Relaxed surfaces of Cu2SnGa (Fm-3m)

Miller indices refer to the conventional cell with roughly a = 6.2 Å. A slab's termination, or an adsorbate's site, needn't be the most stable one. Unless it was free, the lattice is the bulk crystal's, which may come from another functional.

A (311) slab (28 Cu, 14 Ga and 14 Sn atoms), relaxed in r2SCAN with the first 22 atoms held:
56
Lattice="4.504 0 0 0 14.9382 0 0 0 27.7237" pbc="T T F"
Cu 0 6.79 11.461
Cu 2.252 14.259 11.461
Sn 0 4.074 11.941
Sn 2.252 11.543 11.941
Cu 0 1.358 12.421
Cu 2.252 8.827 12.421
Ga 2.252 6.111 12.902
Ga 0 13.58 12.902
Cu 2.252 3.395 13.382
Cu 0 10.864 13.382
Sn 2.252 0.679 13.862
Sn 0 8.148 13.862
Cu 0 5.432 14.342
Cu 2.252 12.901 14.342
Ga 0 2.716 14.822
Ga 2.252 10.185 14.822
Cu 0 0 15.302
Cu 2.252 7.469 15.302
Sn 2.252 4.753 15.782
Sn 0 12.222 15.782
Cu 2.252 2.037 16.262
Cu 0 9.506 16.262
Ga 0 0.127 7.256
Sn 2.252 1.83 7.809
Sn 2.252 6.597 7.898
Sn 0 10.19 8.022
Cu 0 12.88 8.464
Cu 2.252 14.18 8.742
Ga 2.252 11.762 8.966
Cu 2.252 4.1 9.067
Cu 0 7.724 9.135
Cu 2.252 9.177 9.234
Ga 0 5.245 9.279
Cu 0 2.746 9.452
Sn 0 0.07 10.134
Cu 2.252 7.122 10.566
Cu 0 11.663 10.631
Ga 2.252 2.252 10.979
Ga 0 9.254 11.047
Ga 0 7.042 16.676
Ga 2.252 14.044 16.745
Cu 0 4.633 17.092
Cu 2.252 9.175 17.158
Sn 0 1.288 17.59
Cu 0 13.55 18.272
Ga 0 11.051 18.445
Cu 2.252 7.12 18.489
Cu 0 8.572 18.589
Cu 2.252 12.196 18.657
Ga 2.252 4.534 18.757
Cu 2.252 2.117 18.981
Cu 0 3.417 19.26
Sn 0 6.107 19.702
Sn 2.252 9.699 19.826
Sn 2.252 14.467 19.915
Ga 0 1.232 20.467

A (311) slab (14 Cu, 7 Ga and 7 Sn atoms), relaxed in r2SCAN with the first 10 atoms held:
28
Lattice="4.504 0 0 -2.252 7.4691 0 0 0 27.2435" pbc="T T F"
Cu 0 6.79 11.461
Sn 0 4.074 11.941
Cu 0 1.358 12.421
Ga 2.252 6.111 12.902
Cu 2.252 3.395 13.382
Sn 2.252 0.679 13.862
Cu 0 5.432 14.342
Ga 0 2.716 14.822
Cu 0 0 15.302
Sn 2.252 4.753 15.782
Sn 2.252 2.033 6.992
Ga 0 0.486 7.455
Cu 0 6.792 7.732
Cu 2.252 5.563 8.03
Ga 0 4.494 8.578
Cu 2.252 3.442 9.195
Cu 0 2.324 9.801
Sn 2.252 7.067 10.167
Ga 2.252 1.806 10.991
Cu 2.252 2.184 15.936
Ga 2.252 0.013 16.909
Cu 0 5.141 17.231
Sn 0 1.884 17.757
Cu 2.252 6.62 17.788
Cu 2.252 3.335 18.108
Cu 0 3.978 19.351
Ga 2.252 4.971 19.803
Sn 0 6.698 19.814

A (111) slab (16 Cu, 8 Ga and 8 Sn atoms), relaxed in r2SCAN with the first 14 atoms held:
32
Lattice="4.504 0 0 0 7.8012 0 0 0 28.9901" pbc="T T F"
Cu 0 0 11.737
Cu 2.252 3.901 11.737
Sn 0 2.6 12.656
Sn 2.252 6.501 12.656
Cu 2.252 1.3 13.576
Cu 0 5.201 13.576
Ga 0 0 14.495
Ga 2.252 3.901 14.495
Cu 0 2.6 15.414
Cu 2.252 6.501 15.414
Sn 2.252 1.3 16.334
Sn 0 5.201 16.334
Cu 0 0 17.253
Cu 2.252 3.901 17.253
Sn 0 1.236 7.318
Ga 0 3.821 8.38
Cu 2.252 0.441 8.657
Sn 2.252 5.54 8.82
Cu 2.252 2.899 9.241
Cu 0 7.064 9.272
Cu 0 1.709 9.936
Ga 2.252 1.194 11.03
Ga 0 5.249 10.991
Ga 0 2.706 17.96
Ga 2.252 6.453 17.999
Cu 2.252 2.191 19.054
Cu 0 1.001 19.75
Cu 2.252 4.638 19.718
Sn 0 6.162 20.17
Cu 0 3.459 20.333
Ga 2.252 0.08 20.61
Sn 2.252 2.664 21.672
